Relaxed structures: TaB2 on InGaAs2(110)

The contact is strained to fit the semiconductor's face, in one or more orientations, and the learned potential PET-MAD chose the terminations. DFT then relaxed each cell, with the semiconductor's middle held.

A periodic cell with two interfaces (As55B96Ga28In24Ta60), relaxed in r2SCAN:
263
Lattice="0 5.9201 0 -16.6166 0 0 3.0654 1.6383 42.7643" pbc="T T T"
As -14.54 1.363 1.038
As -10.385 1.363 1.038
As -6.231 1.363 1.038
As -2.077 1.363 1.038
Ga -12.462 5.92 1.038
Ga -8.308 5.92 1.038
Ga -4.154 5.92 1.038
Ga 0 5.92 1.038
In -14.54 2.96 3.116
In -10.385 2.96 3.116
In -6.231 2.96 3.116
In -2.077 2.96 3.116
As -12.462 4.557 3.116
As -8.308 4.557 3.116
As -4.154 4.557 3.116
As 0 4.557 3.116
As -14.54 1.363 5.193
As -10.385 1.363 5.193
As -6.231 1.363 5.193
As -2.077 1.363 5.193
Ga -12.462 5.92 5.193
Ga -8.308 5.92 5.193
Ga -4.154 5.92 5.193
Ga 0 5.92 5.193
As -0.014 4.522 7.233
In -10.394 2.94 7.296
In -2.075 2.917 7.296
In -14.531 2.974 7.263
In -6.21 2.982 7.264
As -8.319 4.55 7.261
As -12.447 4.568 7.271
As -4.122 4.55 7.258
As -14.589 1.304 9.289
As -6.167 1.303 9.286
Ga -0.014 5.84 9.307
Ga -4.079 5.882 9.341
Ga -12.499 5.95 9.332
Ga -8.287 5.985 9.276
As -2.033 1.335 9.394
As -10.39 1.391 9.429
In -6.247 2.975 11.24
As -4.091 4.429 11.349
As -12.587 4.493 11.315
As -8.161 4.716 11.333
In -14.63 2.846 11.363
In -10.308 3.201 11.353
As -0.007 4.537 11.418
In -2.024 2.825 11.575
Ga -4.185 4.966 13.713
Ga -12.905 5.059 13.67
Ga -7.326 5.263 13.687
Ga 0.445 5.387 13.684
As -15.003 1.713 13.785
As -6.776 2.573 13.844
As -2.26 1.54 13.88
As -10.466 2.827 13.943
As -10.288 5.969 13.855
Ta -0.319 1.442 15.756
Ta -8.61 2.91 15.785
Ta -11.361 4.398 15.838
Ta -5.859 4.378 15.796
Ta -14.166 5.878 15.815
Ta -11.358 1.42 15.893
Ta -5.856 1.403 15.862
Ta -14.163 2.922 15.864
Ta -3.069 2.945 15.856
Ta -0.319 4.387 15.924
Ta -8.649 5.851 15.916
Ta -3.079 5.875 15.866
B -15.074 1.437 17.422
B -13.228 1.439 17.419
B -9.565 1.441 17.436
B -7.663 1.428 17.408
B -4.025 1.432 17.412
B -2.162 1.437 17.423
B -12.324 2.923 17.404
B -10.476 2.913 17.446
B -6.761 2.9 17.428
B -4.928 2.909 17.4
B -1.271 2.896 17.416
B 0.642 2.902 17.407
B -15.091 4.402 17.424
B -13.22 4.405 17.434
B -9.55 4.383 17.433
B -7.673 4.374 17.409
B -4.043 4.395 17.431
B -2.146 4.399 17.434
B -12.329 5.871 17.41
B -6.77 5.853 17.43
B -4.911 5.859 17.43
B -1.252 5.883 17.402
B 0.631 5.885 17.403
B -10.462 5.867 17.471
Ta -11.41 1.434 19.112
Ta -5.835 1.42 19.106
Ta -0.313 1.433 19.084
Ta -14.159 2.919 19.102
Ta -8.613 2.906 19.096
Ta -3.097 2.913 19.085
Ta -11.389 4.394 19.116
Ta -5.853 4.383 19.124
Ta -0.311 4.392 19.067
Ta -14.165 5.88 19.117
Ta -8.619 5.87 19.092
Ta -3.075 5.874 19.101
B -15.092 1.433 20.749
B -2.164 1.429 20.737
B -4.929 2.907 20.75
B -1.238 2.912 20.745
B 0.602 2.915 20.736
B -9.535 4.392 20.749
B -2.164 4.389 20.745
B -10.468 5.873 20.748
B -1.235 5.87 20.742
B 0.601 5.871 20.74
B -13.241 1.435 20.751
B -9.534 1.431 20.755
B -7.697 1.428 20.756
B -4 1.429 20.758
B -12.31 2.914 20.75
B -10.466 2.912 20.752
B -6.772 2.908 20.75
B -15.089 4.393 20.75
B -13.238 4.392 20.75
B -7.695 4.388 20.759
B -4.001 4.386 20.753
B -12.309 5.876 20.751
B -6.768 5.869 20.752
B -4.926 5.869 20.755
Ta -11.385 1.431 22.414
Ta -5.853 1.425 22.41
Ta -0.312 1.429 22.403
Ta -14.164 2.913 22.404
Ta -8.62 2.909 22.418
Ta -3.08 2.908 22.422
Ta -11.389 4.395 22.413
Ta -5.849 4.386 22.421
Ta -0.312 4.39 22.435
Ta -14.161 5.874 22.397
Ta -8.623 5.872 22.424
Ta -3.082 5.871 22.412
B -13.236 1.434 24.063
B -9.541 1.436 24.084
B -7.702 1.434 24.096
B -4.002 1.426 24.09
B -2.168 1.427 24.073
B 1.539 1.43 24.073
B -12.307 2.915 24.072
B -10.468 2.918 24.081
B -6.769 2.911 24.076
B -4.935 2.907 24.081
B -1.234 2.903 24.082
B 0.609 2.908 24.076
B -13.239 4.394 24.065
B -9.539 4.395 24.084
B -7.699 4.392 24.09
B -4.002 4.385 24.082
B -2.163 4.386 24.082
B 1.538 4.391 24.079
B -12.307 5.873 24.067
B -10.471 5.873 24.081
B -6.77 5.869 24.087
B -4.935 5.867 24.083
B -1.233 5.868 24.083
B 0.609 5.87 24.073
Ta -11.389 1.439 25.712
Ta -5.864 1.43 25.742
Ta -0.308 1.43 25.729
Ta -14.15 2.912 25.724
Ta -8.639 2.918 25.738
Ta -3.078 2.898 25.73
Ta -11.395 4.399 25.726
Ta -5.851 4.385 25.735
Ta -0.313 4.389 25.724
Ta -14.154 5.872 25.709
Ta -8.634 5.877 25.733
Ta -3.077 5.86 25.722
B -13.205 1.431 27.38
B -9.563 1.445 27.443
B -7.714 1.445 27.398
B -3.992 1.415 27.414
B -2.136 1.412 27.414
B 1.519 1.429 27.371
B -12.313 2.918 27.412
B -10.468 2.922 27.411
B -6.802 2.923 27.412
B -4.911 2.907 27.421
B -1.239 2.906 27.401
B 0.638 2.916 27.397
B -13.216 4.391 27.396
B -7.721 4.395 27.412
B -3.991 4.374 27.411
B -2.148 4.377 27.434
B 1.529 4.387 27.379
B -12.33 5.883 27.386
B -10.458 5.889 27.409
B -6.797 5.873 27.403
B -4.907 5.854 27.417
B -1.245 5.857 27.417
B 0.641 5.866 27.386
B -9.565 4.404 27.455
Ta -5.868 1.423 28.913
Ta -0.307 1.439 28.934
Ta -14.168 2.888 28.947
Ta -14.172 5.868 28.933
Ta -11.419 1.432 29.008
Ta -3.05 2.888 29.021
Ta -11.393 4.413 28.964
Ta -5.847 4.394 29.021
Ta -0.271 4.387 29.029
Ta -3.098 5.836 29.026
Ta -8.582 5.906 29.018
Ta -8.638 2.931 29.087
As 1.726 4.345 30.895
As -7.587 4.411 30.916
As -7.38 1.541 30.996
As -1.158 2.942 30.999
As -4.152 4.086 30.987
Ga -13.496 1.242 31.107
As -10.786 3.148 31.077
Ga -1.419 6.33 31.132
Ga -4.41 6.927 31.146
Ga -10.026 6.627 31.21
In -11.532 4.429 33.386
In 1.112 4.661 33.437
As -13.441 6.296 33.442
In -3.262 4.489 33.532
In -7.3 4.831 33.492
As -1.126 5.975 33.523
As -5.125 6.319 33.501
As -9.555 6.136 33.568
As -7.341 3.04 35.433
As 1.019 2.978 35.447
Ga -13.526 1.637 35.538
Ga -1.065 1.601 35.459
Ga -9.445 1.68 35.526
Ga -5.265 1.686 35.549
As -11.506 2.99 35.547
As -3.155 2.918 35.557
In -11.474 4.598 37.572
In -7.32 4.598 37.572
In -3.166 4.598 37.572
In 0.988 4.598 37.572
As -13.551 6.196 37.572
As -9.397 6.196 37.572
As -5.243 6.196 37.572
As -1.089 6.196 37.572
Ga -13.551 1.638 39.649
Ga -9.397 1.638 39.649
Ga -5.243 1.638 39.649
Ga -1.089 1.638 39.649
As -11.474 3.001 39.649
As -7.32 3.001 39.649
As -3.166 3.001 39.649
As 0.988 3.001 39.649
In -11.474 4.598 41.726
In -7.32 4.598 41.726
In -3.166 4.598 41.726
In 0.988 4.598 41.726
As -13.551 6.196 41.726
As -9.397 6.196 41.726
As -5.243 6.196 41.726
As -1.089 6.196 41.726

A periodic cell with two interfaces (As48B90Ga26In24Ta54), relaxed in r2SCAN:
242
Lattice="8.3083 5.9201 0 -8.3083 5.9201 0 2.3569 -3.5068 40.111" pbc="T T T"
Ga 0 0 1.038
As 2.077 1.363 1.038
Ga -4.154 5.92 1.038
Ga 0 5.92 1.038
Ga 4.154 5.92 1.038
As -2.077 7.283 1.038
As 2.077 7.283 1.038
As 6.231 7.283 1.038
In -2.077 2.96 3.116
In 2.077 2.96 3.116
As -4.154 4.557 3.116
As 0 4.557 3.116
As 4.154 4.557 3.116
In -2.077 8.88 3.116
In 2.077 8.88 3.116
As 0 10.478 3.116
Ga 0 0 5.193
As -2.077 1.363 5.193
As 2.077 1.363 5.193
Ga -4.154 5.92 5.193
Ga 0 5.92 5.193
Ga 4.154 5.92 5.193
As -2.077 7.283 5.193
As 2.077 7.283 5.193
In 2.011 3.017 7.237
As 4.143 4.524 7.207
As 0.011 10.415 7.192
In -2.091 2.962 7.279
As -4.16 4.609 7.316
As -0.051 4.619 7.313
In -2.089 8.863 7.302
In 2.121 8.867 7.312
Ga 4.215 5.875 9.246
Ga 0.014 -0.109 9.257
As -2.048 1.347 9.344
As 1.972 1.43 9.309
Ga -4.202 5.971 9.447
Ga -0.024 6.018 9.393
As 2.138 7.273 9.463
As -2.117 7.388 9.524
In -3.081 3.492 10.991
In 0.381 9.871 11.285
In 4.377 4.446 11.482
In 1.709 2.814 11.572
As -0.261 5.324 11.915
Ga -2.077 8.166 11.906
As -4.79 5.959 12.077
As 2.575 7.457 12.091
As -1.17 0.825 12.186
Ta 2.027 5.162 13.549
Ta 0.243 7.695 13.536
Ta 1.186 0.482 13.628
Ta 3.936 2.404 13.606
Ta -0.692 3.161 13.564
Ta -5.292 3.78 13.574
Ta 6.688 4.465 13.62
Ta -2.5 5.765 13.583
Ta 4.829 7.1 13.613
B 1.611 2.801 14.325
B -2.999 3.455 14.307
B 4.386 4.795 14.3
B -2.08 8.055 14.327
B 0.718 10.033 14.298
B -1.137 0.829 14.406
B -0.208 5.461 14.402
B -4.817 6.094 14.419
B 2.525 7.395 14.411
B -0.213 -0.49 15.248
B -2.078 2.161 15.235
B 5.309 3.471 15.224
B 0.695 4.118 15.226
B -3.905 4.769 15.235
B 3.468 6.087 15.24
B -1.161 6.761 15.239
B 1.61 8.73 15.228
B 2.528 1.487 15.253
Ta 2.987 3.804 16.113
Ta -1.617 4.46 16.143
Ta -0.681 9.044 16.123
Ta 0.238 1.839 16.153
Ta -4.374 2.475 16.156
Ta -6.237 5.114 16.16
Ta 5.767 5.772 16.166
Ta 1.149 6.427 16.174
Ta -3.448 7.093 16.169
B -0.229 -0.479 17.026
B 2.539 1.492 17.028
B -2.075 2.154 17.026
B 5.305 3.47 17.014
B 0.7 4.128 17.018
B -3.912 4.78 17.027
B 3.463 6.093 17.025
B -1.152 6.763 17.027
B 1.615 8.728 17.02
B 3.467 0.178 17.905
B -1.153 0.838 17.904
B 6.237 2.159 17.904
B 1.619 2.815 17.902
B -2.997 3.47 17.904
B 8.999 4.122 17.903
B 4.381 4.781 17.901
B -0.234 5.441 17.903
B 2.538 7.414 17.903
Ta 1.156 0.511 18.793
Ta 3.925 2.486 18.787
Ta -0.688 3.145 18.793
Ta -5.304 3.792 18.797
Ta 6.687 4.451 18.791
Ta 2.082 5.109 18.794
Ta -2.531 5.776 18.8
Ta 4.844 7.087 18.801
Ta 0.229 7.746 18.798
B 3.46 0.175 19.65
B 1.622 2.813 19.647
B 4.382 4.783 19.649
B -0.229 5.446 19.65
B -1.152 0.837 19.651
B 6.236 2.157 19.65
B -2.998 3.47 19.651
B 8.998 4.126 19.651
B 2.538 7.415 19.653
B -0.234 -0.476 20.539
B 2.542 1.498 20.54
B -2.075 2.154 20.538
B 5.307 3.47 20.541
B 0.693 4.13 20.542
B -3.924 4.787 20.54
B 3.458 6.1 20.543
B -1.154 6.762 20.546
B 1.617 8.733 20.545
Ta 2.066 -0.808 21.401
Ta 4.852 1.17 21.396
Ta 0.248 1.836 21.398
Ta -4.376 2.487 21.393
Ta 7.625 3.13 21.403
Ta 2.996 3.799 21.403
Ta -1.617 4.458 21.39
Ta 5.756 5.756 21.396
Ta 1.149 6.428 21.4
B -0.229 -0.472 22.285
B 2.539 1.5 22.287
B -2.078 2.157 22.281
B 5.304 3.461 22.291
B 0.691 4.13 22.294
B -3.92 4.792 22.289
B 3.457 6.099 22.29
B -1.155 6.759 22.293
B 1.613 8.73 22.295
B 3.458 0.185 23.167
B -1.15 0.846 23.155
B 6.225 2.15 23.174
B 1.611 2.815 23.172
B -2.995 3.472 23.162
B 9.004 4.131 23.169
B 4.378 4.779 23.17
B -0.236 5.443 23.175
B 2.535 7.417 23.174
Ta 1.158 0.521 24.048
Ta 3.912 2.459 24.036
Ta -0.711 3.143 24.034
Ta -5.312 3.807 24.037
Ta 6.71 4.451 24.017
Ta 2.093 5.101 24.044
Ta -2.534 5.778 24.048
Ta 4.837 7.093 24.033
Ta 0.235 7.727 24.062
B -1.164 0.854 24.928
B -3.001 3.481 24.946
B 4.383 4.772 24.95
B 3.467 0.205 24.953
B 6.217 2.13 24.961
B 1.621 2.812 24.96
B 9.009 4.139 24.952
B -0.252 5.443 24.965
B 2.537 7.404 24.971
B -2.097 2.18 25.849
B 5.313 3.446 25.812
B 0.669 4.124 25.808
B -3.938 4.795 25.789
B -0.24 -0.442 25.862
B 2.532 1.493 25.866
B 3.47 6.101 25.858
B -1.153 6.77 25.873
B 1.634 8.73 25.868
Ta 5.795 5.766 26.534
Ta 2.071 -0.82 26.635
Ta 4.824 1.153 26.634
Ta 0.186 1.877 26.607
Ta -4.367 2.502 26.607
Ta 7.628 3.199 26.59
Ta 2.988 3.795 26.608
Ta -1.641 4.461 26.639
Ta 1.151 6.39 26.637
As 5.333 3.585 28.143
Ga 2.336 1.444 28.249
As 0.619 4.159 28.242
As -3.95 4.642 28.176
Ga 3.594 6.087 28.194
Ga -1.994 1.841 28.297
Ga -1.06 6.952 28.26
As 9.036 4.083 28.675
Ga 1.754 7.853 28.911
In 4.437 5.353 30.64
As 6.624 0.899 30.693
As 2.389 1.149 30.73
As -1.872 1.195 30.732
In 4.418 -0.515 30.782
In 0.238 -0.363 30.764
In 0.354 5.168 30.874
As 2.315 6.899 31.093
Ga 6.558 2.389 32.794
As -3.906 3.78 32.831
As 4.493 3.784 32.771
As 8.541 3.861 32.798
Ga -1.851 2.397 32.864
Ga 2.432 2.424 32.853
As 0.286 3.646 32.935
Ga 2.275 8.426 32.944
In 0.28 -0.547 34.918
In 4.434 -0.547 34.918
As -1.797 1.051 34.918
As 2.357 1.051 34.918
As 6.511 1.051 34.918
In 0.28 5.373 34.918
In 4.434 5.373 34.918
As 2.357 6.971 34.918
Ga -1.797 2.413 36.995
Ga 2.357 2.413 36.995
Ga 6.511 2.413 36.995
As -3.874 3.776 36.995
As 0.28 3.776 36.995
As 4.434 3.776 36.995
As 8.588 3.776 36.995
Ga 2.357 8.333 36.995
In 0.28 -0.547 39.072
In 4.434 -0.547 39.072
As -1.797 1.051 39.072
As 2.357 1.051 39.072
As 6.511 1.051 39.072
In 0.28 5.373 39.072
In 4.434 5.373 39.072
As 2.357 6.971 39.072

A periodic cell with two interfaces (As26B48Ga13In13Ta24), relaxed in r2SCAN:
124
Lattice="0 5.9201 0 -8.3083 0 0 1.1848 -2.874 40.3176" pbc="T T T"
Ga -4.154 0 1.038
Ga 0 0 1.038
As -6.231 1.363 1.038
As -2.077 1.363 1.038
In -6.231 2.96 3.116
In -2.077 2.96 3.116
As -4.154 4.557 3.116
As 0 4.557 3.116
Ga -4.154 0 5.193
Ga 0 0 5.193
As -6.231 1.363 5.193
As -2.077 1.363 5.193
As -4.179 4.545 7.235
In -6.253 2.933 7.294
In -2.089 2.969 7.266
As -0.008 4.546 7.252
Ga -4.152 0.025 9.261
Ga -0.073 -0.035 9.323
As -2.093 1.383 9.348
As -6.282 1.309 9.374
As -4.151 4.495 11.232
In -6.308 3.08 11.288
As -0.087 4.61 11.438
In -2.097 2.871 11.533
Ga 0.135 0.087 13.532
In -4.381 -0.527 13.705
As -2.106 1.256 13.697
As -6.455 2.125 13.793
B -7.503 -0.485 15.535
B -7.534 2.46 15.544
B -3.306 1.009 15.642
B -3.281 3.969 15.625
Ta -5.631 0.988 16.049
Ta -5.654 3.957 15.975
Ta -1.507 -0.484 16.085
Ta -1.522 2.458 16.064
B -3.865 2.492 16.206
B 0.273 3.947 16.168
B -3.829 -0.478 16.319
B 0.298 0.99 16.284
B -4.96 -0.487 17.722
B -0.801 1 17.724
B -4.955 2.481 17.696
B -0.789 3.955 17.715
Ta -7.301 -0.487 18.085
Ta -3.169 0.999 18.142
Ta -7.31 2.479 18.08
Ta -3.159 3.959 18.105
B -1.347 -0.485 18.439
B -5.504 0.996 18.446
B -1.36 2.478 18.441
B -5.519 3.954 18.415
B -2.449 -0.483 19.842
B -6.609 0.998 19.823
B -2.449 2.482 19.84
B -6.606 3.958 19.83
Ta -4.806 -0.485 20.227
Ta -0.645 0.998 20.191
Ta -4.805 2.484 20.213
Ta -0.643 3.958 20.21
B -7.145 -0.483 20.565
B -2.993 0.999 20.56
B -7.148 2.48 20.561
B -2.991 3.958 20.577
B -4.088 0.998 21.947
B 0.07 -0.48 21.96
B 0.065 2.477 21.954
B -4.085 3.959 21.963
Ta -2.274 -0.475 22.319
Ta -6.439 0.998 22.31
Ta -2.275 2.475 22.295
Ta -6.436 3.961 22.327
B -4.63 -0.477 22.68
B -0.474 0.997 22.692
B -4.63 2.477 22.681
B -0.471 3.958 22.697
B -5.72 -0.483 24.075
B -1.56 0.993 24.111
B -5.735 2.474 24.081
B -1.574 3.957 24.077
Ta 0.232 -0.481 24.446
Ta -3.923 1 24.417
Ta 0.225 2.473 24.44
Ta -3.91 3.959 24.376
B -2.127 -0.48 24.831
B -6.289 0.996 24.803
B -2.12 2.474 24.793
B -6.274 3.96 24.796
B -3.263 2.49 26.165
B -7.377 3.952 26.226
B -3.212 -0.465 26.326
Ta -5.557 -0.502 26.444
B -7.351 0.982 26.35
Ta -5.577 2.475 26.443
Ta -1.426 1.01 26.53
Ta -1.452 3.939 26.481
B -3.792 1.017 26.928
B -3.763 3.971 26.915
B 0.457 -0.497 26.98
B 0.419 2.472 26.963
Ga -2.848 2.39 28.549
As -0.557 -0.94 28.735
As -4.95 -1.741 28.79
Ga -7.216 3.02 28.962
In -4.923 0.027 30.871
As -7.01 1.668 31.017
As -2.932 1.737 30.99
In -0.851 0.224 31.099
As -5.009 -1.485 33.033
As -0.848 -1.534 33.029
Ga -7.05 3.045 33.062
Ga -2.955 3.067 33.076
In -5.046 0.086 35.125
In -0.892 0.086 35.125
As -7.123 1.683 35.125
As -2.969 1.683 35.125
As -5.046 -1.511 37.202
As -0.892 -1.511 37.202
Ga -7.123 3.046 37.202
Ga -2.969 3.046 37.202
In -5.046 0.086 39.279
In -0.892 0.086 39.279
As -7.123 1.683 39.279
As -2.969 1.683 39.279
